Relaxed point defects in BN (F-43m)

Each is one defect in a periodic cell, named by the atoms that it adds and removes. Nearby atoms may have rearranged, and its site needn't be the most stable one. Unless it was free, the lattice is the bulk crystal's, which may come from another functional.

Mn in place of one B atom (B63MnN64, charge -1, atomic moments summing to 4.4 μB), loosely relaxed in r2SCAN:
128
Lattice="-7.2195 0 7.2195 0 7.2195 7.2195 -7.2195 7.2195 0" pbc="T T T"
Mn -7.219 7.219 0.002
N -2.707 2.706 2.705
N -4.513 4.513 2.705
N -6.319 6.319 2.707
N -8.12 8.119 2.708
B -3.61 3.609 3.61
B -5.418 5.417 3.609
B -7.219 7.219 3.606
B -9.021 9.02 3.609
N -4.513 2.706 4.512
N -6.315 4.512 4.511
N -2.706 4.512 4.512
N -8.122 6.317 4.513
N -4.513 6.315 4.511
N -9.926 8.123 4.511
N -6.317 8.122 4.513
N -8.123 9.926 4.511
B -5.418 3.608 5.419
B -7.219 5.413 5.414
B -3.609 5.417 5.418
B -9.026 7.219 5.414
B -5.413 7.219 5.414
B -10.83 9.021 5.419
B -7.22 9.025 5.414
B -9.021 10.829 5.418
N -6.319 2.709 6.318
N -8.122 4.514 6.316
N -4.512 4.512 6.314
N -9.925 6.316 6.316
N -6.317 6.317 6.316
N -2.71 6.318 6.318
N -11.729 8.12 6.317
N -8.121 8.121 6.316
N -4.514 8.122 6.316
N -9.926 9.926 6.315
N -6.317 9.925 6.315
N -8.12 11.728 6.317
B -7.219 3.605 7.22
B -9.026 5.413 7.22
B -5.413 5.412 7.22
B -10.833 7.219 7.22
B -7.22 7.219 7.22
B -3.605 7.219 7.22
B -9.026 9.025 7.221
B -5.413 9.026 7.22
B -10.829 10.829 7.226
B -7.219 10.833 7.221
B -9.05 12.608 7.25
B -12.608 9.05 7.25
N -8.12 2.709 8.119
N -9.926 4.512 8.122
N -6.317 4.514 8.121
N -11.729 6.318 8.119
N -8.122 6.317 8.12
N -4.514 6.316 8.121
N -9.925 8.122 8.122
N -6.318 8.121 8.12
N -2.71 8.119 8.119
N -8.122 9.925 8.121
N -4.512 9.927 8.122
N -11.703 9.954 8.124
N -9.955 11.703 8.123
N -6.319 11.729 8.119
N -13.372 8.286 8.285
N -8.286 13.371 8.286
B -9.021 3.608 9.022
B -10.83 5.417 9.022
B -7.219 5.413 9.027
B -9.025 7.219 9.026
B -5.413 7.219 9.026
B -10.823 9.029 9.031
B -7.22 9.025 9.026
B -3.609 9.021 9.022
B -12.629 10.835 9.03
B -9.03 10.822 9.03
B -5.418 10.829 9.022
B -10.835 12.628 9.03
B -12.608 7.25 9.051
B -14.408 9.049 9.051
B -7.251 12.608 9.051
B -9.05 14.407 9.051
N -8.123 4.512 9.925
N -9.926 6.316 9.925
N -6.316 6.316 9.924
N -8.122 8.122 9.924
N -4.512 8.122 9.926
N -9.927 9.927 9.927
N -6.317 9.926 9.926
N -11.732 11.731 9.927
N -11.702 8.124 9.955
N -13.533 9.955 9.955
N -8.125 11.702 9.955
N -9.956 13.532 9.954
B -9.021 5.417 10.831
B -10.829 7.225 10.831
B -7.219 7.219 10.834
B -12.629 9.029 10.836
B -9.029 9.028 10.825
B -5.418 9.02 10.831
B -14.433 10.828 10.83
B -10.83 10.829 10.831
B -7.226 10.829 10.83
B -12.629 12.628 10.825
B -9.029 12.629 10.836
B -10.828 14.432 10.83
N -8.12 6.318 11.728
N -9.955 8.124 11.703
N -6.319 8.12 11.728
N -11.731 9.927 11.731
N -8.125 9.955 11.702
N -13.535 11.702 11.702
N -9.927 11.73 11.731
N -11.703 13.533 11.702
B -9.05 7.25 12.61
B -10.835 9.028 12.63
B -7.251 9.049 12.61
B -12.629 10.823 12.63
B -9.029 10.834 12.63
B -14.407 12.609 12.61
B -10.824 12.628 12.63
B -12.609 14.407 12.609
N -8.286 8.285 13.372
N -13.373 13.372 13.373
N -9.955 9.955 13.532
N -11.702 11.702 13.533
B -9.05 9.049 14.408
B -10.828 10.828 14.433
B -12.609 12.608 14.408

Mn in place of one B atom (B63MnN64, charge +1, atomic moments summing to 1 μB), loosely relaxed in r2SCAN:
128
Lattice="-7.2195 0 7.2195 0 7.2195 7.2195 -7.2195 7.2195 0" pbc="T T T"
B -3.609 3.609 0.004
Mn -7.219 7.219 0.021
B -1.854 0.003 1.85
B -3.617 1.81 1.81
B -5.413 3.605 1.81
B -1.807 3.612 1.809
B -3.602 5.409 1.81
B -5.366 7.216 1.85
N -2.708 2.707 2.707
N -4.512 4.511 2.707
N -6.318 6.317 2.704
N -8.121 8.121 2.704
B -3.611 0.005 3.612
B -5.413 1.809 3.605
B -1.806 1.809 3.614
B -7.22 3.608 3.611
B -3.61 3.609 3.611
B 0 3.61 3.611
B -9.027 5.413 3.62
B -5.413 5.41 3.614
B -1.806 5.41 3.606
B -7.219 7.219 3.615
B -3.608 7.213 3.612
B -5.412 9.024 3.619
N -4.512 2.707 4.51
N -6.317 4.511 4.51
N -2.707 4.511 4.51
N -8.121 6.317 4.511
N -4.514 6.313 4.51
N -9.924 8.124 4.51
N -6.318 8.121 4.51
N -8.121 9.927 4.51
B -5.373 0.002 5.373
B -3.602 1.809 5.41
B -9.027 3.617 5.415
B -5.413 3.613 5.411
B -1.806 3.605 5.41
B -10.818 5.412 5.414
B -7.219 5.415 5.416
B -3.617 5.409 5.409
B -9.022 7.221 5.416
B -5.417 7.217 5.415
B -1.847 7.216 5.373
B -7.22 9.023 5.416
B -3.621 9.025 5.414
B -5.412 10.821 5.415
N -6.317 2.706 6.315
N -8.121 4.511 6.316
N -4.514 4.511 6.312
N -9.924 6.317 6.315
N -6.318 6.316 6.315
N -2.714 6.315 6.314
N -11.726 8.123 6.314
N -8.12 8.122 6.315
N -4.516 8.121 6.316
N -9.925 9.927 6.313
N -6.318 9.927 6.316
N -8.121 11.732 6.314
B -5.37 1.847 7.214
B -7.219 3.614 7.22
B -3.61 3.609 7.213
B -12.588 5.371 7.22
B -9.022 5.414 7.221
B -5.417 5.414 7.218
B -1.849 5.372 7.214
B -10.819 7.219 7.22
B -7.22 7.219 7.22
B -3.62 7.218 7.22
B -9.022 9.023 7.218
B -5.417 9.024 7.222
B -1.851 9.067 7.22
B -7.22 10.824 7.22
N -8.12 2.706 8.121
N -9.924 4.511 8.123
N -6.317 4.511 8.121
N -11.725 6.315 8.122
N -8.121 6.315 8.121
N -4.516 6.316 8.121
N -9.924 8.122 8.121
N -6.318 8.122 8.12
N -2.714 8.123 8.122
N -11.711 9.944 8.125
N -8.122 9.927 8.12
N -4.514 9.928 8.123
N -9.947 11.713 8.124
N -6.318 11.732 8.121
N -13.407 8.221 8.221
N -8.251 13.436 8.221
B -5.412 3.618 9.026
B -7.22 5.415 9.024
B -3.623 5.412 9.027
B -9.021 7.217 9.024
B -5.417 7.221 9.024
B -10.816 9.026 9.028
B -7.219 9.023 9.024
B -9.027 10.82 9.026
B -14.435 9.055 9.055
B -7.223 12.602 9.055
N -8.121 4.511 9.926
N -9.924 6.314 9.926
N -6.317 6.316 9.926
N -11.709 8.124 9.945
N -8.121 8.121 9.927
N -4.514 8.124 9.926
N -13.535 9.938 9.938
N -9.925 9.927 9.927
N -6.318 9.927 9.926
N -11.734 11.731 9.927
N -8.123 11.719 9.938
N -9.949 13.533 9.945
B -5.412 5.413 10.823
B -7.219 7.219 10.825
B -9.026 9.025 10.822
B -10.83 10.829 10.831
N -8.121 6.315 11.73
N -9.945 8.124 11.715
N -6.317 8.123 11.73
N -11.733 9.927 11.73
N -8.123 9.936 11.721
N -13.536 11.721 11.721
N -9.925 11.73 11.73
N -11.713 13.533 11.714
B -7.223 9.051 12.606
B -14.435 12.607 12.606
N -8.242 8.215 13.44
N -13.416 13.443 13.44
N -9.946 9.943 13.533
N -11.712 11.714 13.534

Fe in place of one B atom (B63FeN64, charge -1, atomic moments summing to 3.6 μB), loosely relaxed in r2SCAN:
128
Lattice="-7.2195 0 7.2195 0 7.2195 7.2195 -7.2195 7.2195 0" pbc="T T T"
N -2.706 2.706 2.706
N -4.513 4.512 2.705
N -6.32 6.318 2.705
N -8.119 8.12 2.705
B -3.61 3.609 3.611
B -5.42 5.417 3.608
B -7.219 7.219 3.603
B -9.019 9.021 3.608
N -4.513 2.706 4.512
N -6.317 4.511 4.511
N -2.706 4.512 4.512
N -8.121 6.317 4.512
N -4.515 6.314 4.511
N -9.925 8.124 4.511
N -6.317 8.122 4.512
N -8.121 9.927 4.51
B -5.419 3.607 5.419
B -7.22 5.412 5.414
B -3.609 5.416 5.417
B -9.025 7.219 5.413
B -5.414 7.219 5.413
B -10.829 9.022 5.418
B -7.219 9.026 5.414
B -3.618 9.028 5.411
B -9.019 10.831 5.418
N -6.319 2.706 6.318
N -8.121 4.512 6.316
N -4.514 4.512 6.314
N -9.923 6.316 6.316
N -6.318 6.316 6.316
N -2.713 6.317 6.318
N -11.726 8.12 6.317
N -8.121 8.121 6.316
N -4.516 8.122 6.316
N -9.925 9.926 6.314
N -6.317 9.926 6.315
N -8.119 11.731 6.318
B -7.219 3.602 7.221
B -9.024 5.412 7.22
B -5.414 5.412 7.22
B -10.831 7.219 7.221
B -7.22 7.219 7.22
B -3.608 7.219 7.221
B -9.024 9.026 7.22
B -5.415 9.026 7.221
B -12.606 9.05 7.248
B -10.829 10.829 7.224
B -7.219 10.835 7.221
B -9.051 12.607 7.248
N -8.119 2.706 8.119
N -9.924 4.511 8.123
N -6.317 4.512 8.122
N -11.726 6.318 8.12
N -8.121 6.316 8.121
N -4.516 6.316 8.122
N -9.923 8.122 8.122
N -6.318 8.121 8.121
N -2.713 8.12 8.12
N -8.122 9.926 8.121
N -4.514 9.927 8.123
N -11.701 9.954 8.125
N -9.957 11.704 8.124
N -6.32 11.732 8.119
N -13.372 8.265 8.267
N -8.287 13.392 8.268
B -9.019 3.606 9.022
B -10.829 5.416 9.023
B -7.218 5.412 9.027
B -9.024 7.219 9.027
B -5.414 7.219 9.027
B -14.404 9.037 9.04
B -10.821 9.029 9.031
B -7.22 9.026 9.026
B -3.611 9.022 9.023
B -12.629 10.832 9.029
B -9.03 10.825 9.029
B -5.42 10.831 9.022
B -10.837 12.628 9.031
B -7.254 12.62 9.04
B -12.605 7.247 9.053
B -9.053 14.41 9.053
N -8.121 4.511 9.926
N -9.924 6.315 9.926
N -6.316 6.316 9.926
N -8.122 8.122 9.926
N -4.514 8.123 9.926
N -13.535 9.949 9.949
N -9.926 9.928 9.927
N -6.318 9.927 9.927
N -11.733 11.73 9.927
N -8.124 11.708 9.949
N -11.7 8.124 9.955
N -9.958 13.532 9.954
B -9.019 5.417 10.833
B -10.829 7.223 10.831
B -7.219 7.219 10.837
B -12.629 9.027 10.834
B -9.03 9.028 10.826
B -5.42 9.021 10.832
B -14.429 10.828 10.83
B -10.83 10.829 10.83
B -7.229 10.83 10.831
B -12.629 12.629 10.827
B -9.029 12.63 10.834
B -10.829 14.434 10.83
N -8.119 6.318 11.731
N -9.957 8.125 11.703
N -6.32 8.12 11.731
N -11.733 9.927 11.73
N -8.124 9.949 11.708
N -13.535 11.708 11.708
N -9.925 11.73 11.729
N -11.701 13.532 11.703
B -9.053 7.247 12.608
B -7.254 9.039 12.62
B -12.628 10.825 12.631
B -9.029 10.833 12.631
B -14.404 12.618 12.621
B -10.821 12.628 12.63
B -12.605 14.409 12.608
N -8.289 8.269 13.389
N -13.37 13.388 13.389
N -9.958 9.954 13.531
N -11.7 11.703 13.532
Fe -7.219 7.218 14.436
B -9.053 9.051 14.41
B -10.828 10.829 14.435
B -12.605 12.606 14.41

Fe in place of one B atom (B63FeN64, charge -3, atomic moments summing to 2 μB), loosely relaxed in r2SCAN:
128
Lattice="-7.2195 0 7.2195 0 7.2195 7.2195 -7.2195 7.2195 0" pbc="T T T"
N -2.705 2.704 2.705
N -4.515 4.514 2.705
N -6.319 6.32 2.714
N -8.118 8.118 2.714
B -3.61 3.609 3.612
B -5.424 5.422 3.611
B -7.219 7.219 3.607
B -9.015 9.015 3.611
N -4.513 2.706 4.513
N -6.318 4.513 4.514
N -2.706 4.512 4.513
N -8.123 6.315 4.513
N -4.514 6.317 4.513
N -9.926 8.121 4.513
N -6.315 8.124 4.513
N -8.121 9.925 4.513
B -5.421 3.607 5.422
B -7.223 5.412 5.411
B -3.606 5.421 5.42
B -9.027 7.216 5.411
B -5.412 7.222 5.411
B -10.832 9.017 5.421
B -7.216 9.026 5.411
B -9.017 10.83 5.421
N -6.319 2.714 6.318
N -8.123 4.512 6.315
N -4.513 4.514 6.318
N -9.927 6.316 6.315
N -6.317 6.316 6.318
N -2.713 6.319 6.318
N -11.727 8.118 6.318
N -8.121 8.121 6.318
N -4.514 8.123 6.316
N -9.925 9.924 6.318
N -6.315 9.926 6.314
N -8.119 11.723 6.318
B -7.221 3.601 7.225
B -9.027 5.412 7.22
B -5.411 5.411 7.228
B -10.838 7.218 7.225
B -7.219 7.218 7.223
B -3.601 7.221 7.224
B -9.028 9.026 7.227
B -5.412 9.026 7.221
B -10.829 10.829 7.234
B -7.217 10.836 7.225
B -12.63 9.031 7.258
B -9.028 12.627 7.258
N -8.12 2.713 8.118
N -9.925 4.514 8.12
N -6.316 4.512 8.124
N -11.727 6.319 8.119
N -8.121 6.317 8.121
N -4.512 6.315 8.123
N -9.926 8.123 8.123
N -6.318 8.12 8.12
N -2.711 8.119 8.119
N -8.124 9.926 8.124
N -4.513 9.925 8.12
N -11.703 9.954 8.125
N -9.955 11.704 8.124
N -6.319 11.724 8.118
N -13.383 8.281 8.277
N -8.275 13.377 8.278
B -9.016 3.607 9.016
B -10.831 5.422 9.015
B -7.217 5.412 9.026
B -12.64 7.249 9.021
B -9.027 7.221 9.026
B -5.411 7.217 9.025
B -14.411 9.021 9.021
B -10.83 9.03 9.03
B -7.221 9.027 9.025
B -3.607 9.016 9.015
B -12.628 10.827 9.031
B -9.031 10.83 9.031
B -5.423 10.83 9.015
B -10.828 12.627 9.03
B -7.247 12.637 9.021
B -9.019 14.409 9.021
N -8.121 4.514 9.925
N -9.926 6.318 9.924
N -6.315 6.315 9.926
N -8.123 8.123 9.926
N -4.513 8.12 9.925
N -9.928 9.927 9.928
N -6.318 9.924 9.925
N -11.731 11.73 9.928
N -11.703 8.125 9.955
N -13.532 9.954 9.956
N -8.126 11.704 9.955
N -9.954 13.532 9.954
B -9.019 5.421 10.837
B -10.832 7.23 10.832
B -7.22 7.219 10.842
B -12.628 9.03 10.832
B -9.031 9.031 10.833
B -5.42 9.017 10.837
B -14.427 10.826 10.831
B -10.83 10.828 10.834
B -7.231 10.832 10.832
B -12.628 12.626 10.833
B -9.03 12.627 10.832
B -10.826 14.427 10.832
N -8.121 6.318 11.727
N -9.956 8.125 11.701
N -6.318 8.12 11.727
N -11.73 9.926 11.731
N -8.125 9.956 11.699
N -13.534 11.702 11.7
N -9.928 11.73 11.73
N -11.702 13.532 11.701
B -9.035 7.253 12.627
B -10.829 9.032 12.629
B -7.252 9.037 12.627
B -12.625 10.83 12.628
B -9.032 10.828 12.628
B -14.406 12.62 12.627
B -10.83 12.625 12.629
B -12.624 14.404 12.627
N -8.288 8.293 13.373
N -13.37 13.364 13.373
N -9.958 9.957 13.533
N -11.7 11.7 13.534
Fe -7.219 7.219 14.399
B -9.019 9.022 14.417
B -10.829 10.829 14.427
B -12.639 12.636 14.418

Fe in place of one B atom (B63FeN64, charge -2, atomic moments summing to 2.5 μB), loosely relaxed in r2SCAN:
128
Lattice="-7.2195 0 7.2195 0 7.2195 7.2195 -7.2195 7.2195 0" pbc="T T T"
N -2.706 2.705 2.705
N -4.514 4.513 2.705
N -6.319 6.319 2.71
N -8.119 8.119 2.711
B -3.61 3.609 3.61
B -5.421 5.421 3.607
B -7.219 7.219 3.602
B -9.018 9.017 3.607
N -4.513 2.706 4.513
N -6.317 4.514 4.512
N -2.706 4.512 4.513
N -8.123 6.315 4.512
N -4.515 6.317 4.512
N -9.925 8.12 4.512
N -6.315 8.123 4.512
N -8.121 9.924 4.512
B -5.421 3.607 5.422
B -7.222 5.413 5.414
B -3.607 5.421 5.421
B -9.026 7.216 5.414
B -5.413 7.222 5.414
B -10.832 9.017 5.422
B -7.217 9.025 5.415
B -9.018 10.831 5.422
N -6.319 2.712 6.318
N -8.123 4.512 6.315
N -4.513 4.514 6.315
N -9.927 6.315 6.315
N -6.317 6.317 6.317
N -2.712 6.318 6.319
N -11.727 8.12 6.318
N -8.121 8.121 6.317
N -4.512 8.123 6.315
N -9.925 9.925 6.316
N -6.315 9.927 6.315
N -8.12 11.725 6.318
B -7.218 3.6 7.221
B -9.026 5.413 7.217
B -5.412 5.412 7.223
B -10.839 7.22 7.221
B -7.22 7.219 7.221
B -3.6 7.218 7.221
B -9.026 9.026 7.223
B -5.413 9.026 7.218
B -10.829 10.829 7.228
B -7.22 10.838 7.221
B -12.626 9.032 7.254
B -9.032 12.625 7.254
N -8.119 2.711 8.119
N -9.925 4.513 8.12
N -6.315 4.512 8.123
N -11.728 6.319 8.119
N -8.122 6.317 8.121
N -4.512 6.315 8.123
N -9.927 8.123 8.123
N -6.317 8.121 8.121
N -2.711 8.119 8.119
N -8.124 9.925 8.123
N -4.514 9.925 8.12
N -11.703 9.954 8.123
N -9.954 11.703 8.123
N -6.319 11.727 8.119
N -13.381 8.279 8.282
N -8.278 13.378 8.283
B -9.019 3.606 9.019
B -10.832 5.42 9.019
B -7.217 5.412 9.027
B -9.026 7.222 9.027
B -5.413 7.216 9.027
B -12.626 7.253 9.035
B -14.406 9.032 9.036
B -10.829 9.03 9.032
B -7.222 9.025 9.027
B -3.607 9.018 9.019
B -12.628 10.829 9.032
B -9.031 10.829 9.032
B -5.421 10.831 9.019
B -10.829 12.627 9.031
B -7.253 12.625 9.036
B -9.032 14.405 9.036
N -8.122 4.513 9.924
N -9.925 6.317 9.924
N -6.315 6.315 9.926
N -8.123 8.123 9.926
N -4.513 8.121 9.924
N -9.928 9.927 9.927
N -6.317 9.925 9.924
N -11.731 11.731 9.927
N -11.703 8.123 9.955
N -13.534 9.955 9.954
N -8.124 11.702 9.955
N -9.955 13.533 9.954
B -9.019 5.42 10.833
B -10.829 7.228 10.83
B -7.219 7.219 10.84
B -12.628 9.03 10.83
B -9.031 9.03 10.829
B -5.42 9.018 10.833
B -14.43 10.828 10.829
B -10.83 10.829 10.83
B -7.228 10.829 10.83
B -12.628 12.627 10.83
B -9.03 12.627 10.83
B -10.829 14.429 10.83
N -8.12 6.318 11.726
N -9.955 8.123 11.702
N -6.319 8.12 11.726
N -11.731 9.927 11.73
N -8.124 9.955 11.702
N -13.535 11.702 11.702
N -9.927 11.73 11.73
N -11.703 13.534 11.702
B -9.036 7.253 12.627
B -10.83 9.03 12.629
B -7.253 9.035 12.626
B -12.627 10.828 12.628
B -9.03 10.829 12.629
B -14.405 12.622 12.626
B -10.829 12.627 12.629
B -12.623 14.404 12.626
N -8.287 8.287 13.374
N -13.372 13.37 13.375
N -9.956 9.955 13.533
N -11.702 11.701 13.534
Fe -7.219 7.219 14.423
B -9.035 9.035 14.406
B -10.828 10.828 14.429
B -12.623 12.622 14.406

Fe in place of one B atom (B63FeN64, atomic moments summing to 0.9 μB), loosely relaxed in r2SCAN:
128
Lattice="-7.2195 0 7.2195 0 7.2195 7.2195 -7.2195 7.2195 0" pbc="T T T"
B -3.616 1.805 1.81
B -5.414 3.603 1.811
B -1.805 3.615 1.811
B -3.603 5.413 1.81
N -2.708 2.708 2.709
N -4.511 4.511 2.708
N -6.315 6.315 2.705
N -8.123 8.123 2.706
B -5.415 1.804 3.616
B -1.806 1.806 3.613
B -7.222 3.613 3.609
B -3.61 3.609 3.613
B -9.026 5.412 3.613
B -5.414 5.412 3.612
B -1.804 5.415 3.616
B -10.825 7.218 3.609
B -7.219 7.219 3.605
B -3.613 7.22 3.61
B -5.413 9.025 3.613
B -7.217 10.825 3.608
N -4.513 2.706 4.516
N -6.318 4.514 4.513
N -2.707 4.512 4.516
N -8.121 6.318 4.509
N -4.514 6.317 4.512
N -9.924 8.121 4.512
N -6.318 8.12 4.509
N -8.121 9.924 4.512
B -9.032 3.619 5.412
B -5.415 3.613 5.416
B -7.221 5.415 5.416
B -3.613 5.415 5.416
B -9.024 7.217 5.416
B -5.415 7.221 5.416
B -10.826 9.023 5.416
B -7.217 9.023 5.416
B -3.619 9.031 5.412
B -9.023 10.825 5.416
B -5.407 10.819 5.412
N -6.319 2.71 6.318
N -8.123 4.512 6.317
N -4.513 4.513 6.317
N -9.927 6.315 6.317
N -6.317 6.317 6.316
N -2.71 6.319 6.318
N -11.729 8.119 6.318
N -8.121 8.121 6.316
N -4.513 8.122 6.318
N -9.925 9.925 6.317
N -6.316 9.926 6.317
N -8.119 11.727 6.317
B -7.223 3.61 7.224
B -3.61 3.609 7.219
B -9.024 5.414 7.222
B -5.416 5.416 7.222
B -10.829 7.215 7.224
B -7.22 7.219 7.221
B -3.61 7.222 7.224
B -12.613 9.045 7.231
B -9.023 9.022 7.222
B -5.415 9.024 7.222
B -7.216 10.828 7.225
B -9.044 12.612 7.231
N -8.128 2.714 8.124
N -9.926 4.512 8.125
N -6.317 4.513 8.123
N -11.725 6.31 8.124
N -8.122 6.317 8.123
N -4.513 6.317 8.123
N -9.927 8.121 8.123
N -6.317 8.121 8.122
N -2.714 8.127 8.124
N -11.717 9.941 8.121
N -8.121 9.925 8.122
N -4.513 9.926 8.124
N -9.941 11.716 8.12
N -6.31 11.724 8.124
N -13.442 8.217 8.222
N -8.216 13.44 8.222
B -5.413 3.613 9.027
B -7.219 5.416 9.028
B -3.614 5.412 9.027
B -12.611 7.226 9.045
B -9.022 7.219 9.028
B -5.416 7.219 9.028
B -14.432 9.047 9.045
B -10.825 9.026 9.027
B -7.22 9.022 9.028
B -9.026 10.825 9.027
B -7.227 12.61 9.045
B -9.047 14.432 9.045
N -8.121 4.515 9.931
N -9.924 6.318 9.931
N -6.316 6.316 9.931
N -11.717 8.122 9.939
N -8.122 8.121 9.931
N -4.515 8.12 9.931
N -13.536 9.94 9.938
N -9.928 9.927 9.922
N -6.319 9.923 9.931
N -11.731 11.731 9.922
N -8.122 11.717 9.939
N -9.941 13.535 9.939
B -7.219 7.219 10.839
B -9.03 9.03 10.823
B -10.83 10.829 10.827
B -12.628 12.627 10.824
N -8.118 6.32 11.743
N -9.95 8.127 11.709
N -6.321 8.117 11.743
N -11.732 9.925 11.726
N -8.127 9.951 11.708
N -13.532 11.706 11.708
N -9.926 11.732 11.726
N -11.707 13.53 11.708
B -9.064 7.244 12.613
B -7.246 9.064 12.613
B -14.413 12.593 12.613
B -10.82 12.625 12.632
B -12.594 14.413 12.613
N -8.281 8.283 13.425
N -13.378 13.375 13.425
N -9.956 9.956 13.535
N -11.702 11.7 13.536
Fe -7.219 7.219 14.367
B -9.067 9.067 14.427
B -10.828 10.828 14.437
B -12.591 12.59 14.426

Fe in place of one B atom (B63FeN64, charge +2, atomic moments summing to 1 μB), loosely relaxed in r2SCAN:
128
Lattice="-7.2195 0 7.2195 0 7.2195 7.2195 -7.2195 7.2195 0" pbc="T T T"
B -1.853 1.847 0.013
B -3.612 3.607 0.004
B -5.372 5.366 0.012
Fe -7.223 7.216 0.022
B -0.019 1.841 1.839
B -1.814 3.615 1.809
B -7.207 5.374 1.839
B -3.603 5.404 1.81
B -1.859 0.018 1.85
B -5.365 7.197 1.851
N -2.711 2.705 2.704
N -4.515 4.508 2.704
N -6.321 6.314 2.706
N -8.123 8.12 2.706
B -3.615 0.009 3.608
B -1.814 1.81 3.615
B -7.215 3.607 3.607
B -3.612 3.608 3.608
B -0.01 3.607 3.607
B -9.03 5.412 3.62
B -5.411 5.405 3.614
B -1.813 5.405 3.598
B -7.222 7.217 3.621
B -3.611 7.206 3.608
B -5.414 9.023 3.621
N -4.514 2.705 4.507
N -6.322 4.51 4.508
N -2.71 4.509 4.508
N -8.126 6.314 4.509
N -4.517 6.313 4.508
N -9.928 8.12 4.508
N -6.319 8.12 4.508
N -8.122 9.924 4.508
B -5.374 0.019 5.366
B -7.206 1.837 5.376
B -3.602 1.81 5.403
B -9.03 3.617 5.414
B -5.412 3.616 5.403
B -1.813 3.598 5.404
B -10.82 5.411 5.413
B -7.221 5.415 5.416
B -3.623 5.404 5.404
B -0.019 5.376 5.376
B -9.024 7.219 5.415
B -5.421 7.215 5.414
B -1.852 7.195 5.365
B -7.223 9.019 5.415
B -3.624 9.022 5.414
B -5.415 10.817 5.415
N -6.321 2.708 6.311
N -8.125 4.509 6.313
N -4.517 4.51 6.312
N -9.928 6.314 6.313
N -6.32 6.314 6.313
N -2.718 6.313 6.313
N -11.727 8.121 6.312
N -8.124 8.119 6.313
N -4.518 8.12 6.313
N -9.928 9.924 6.312
N -6.319 9.924 6.313
N -8.124 11.725 6.312
B -5.37 1.85 7.194
B -7.222 3.62 7.217
B -3.612 3.608 7.204
B -9.024 5.415 7.219
B -5.421 5.414 7.215
B -1.856 5.364 7.194
B -10.816 7.218 7.217
B -7.222 7.216 7.217
B -3.629 7.217 7.217
B -9.023 9.019 7.214
B -5.421 9.019 7.219
B -7.222 10.814 7.216
N -8.124 2.708 8.119
N -9.928 4.51 8.119
N -6.319 4.509 8.119
N -11.727 6.312 8.118
N -8.124 6.314 8.118
N -4.518 6.314 8.119
N -9.927 8.12 8.119
N -6.321 8.119 8.118
N -2.717 8.12 8.118
N -11.718 9.939 8.125
N -8.125 9.924 8.118
N -4.516 9.925 8.119
N -9.946 11.715 8.126
N -6.321 11.726 8.119
N -13.416 8.213 8.211
N -8.249 13.44 8.211
B -5.416 3.619 9.024
B -7.223 5.415 9.019
B -3.628 5.412 9.024
B -9.023 7.215 9.019
B -5.421 7.22 9.019
B -10.817 9.023 9.025
B -7.221 9.019 9.018
B -3.622 9.029 9.028
B -9.028 10.814 9.023
B -5.412 10.818 9.028
N -8.123 4.509 9.923
N -9.928 6.313 9.923
N -6.319 6.314 9.923
N -11.717 8.124 9.939
N -8.125 8.12 9.923
N -4.516 8.121 9.923
N -13.534 9.932 9.933
N -9.928 9.925 9.926
N -6.322 9.924 9.924
N -11.736 11.729 9.925
N -8.129 11.72 9.932
N -9.947 13.53 9.938
B -5.416 5.413 10.817
B -7.222 7.216 10.813
B -9.028 9.021 10.817
B -5.412 9.029 10.818
B -10.833 10.827 10.828
N -8.123 6.312 11.724
N -9.943 8.124 11.717
N -6.321 8.121 11.724
N -11.733 9.926 11.73
N -8.129 9.93 11.723
N -13.535 11.723 11.722
N -9.93 11.728 11.729
N -11.721 13.53 11.717
N -8.231 8.196 13.448
N -13.435 13.456 13.448
N -9.942 9.935 13.532
N -11.721 11.719 13.533
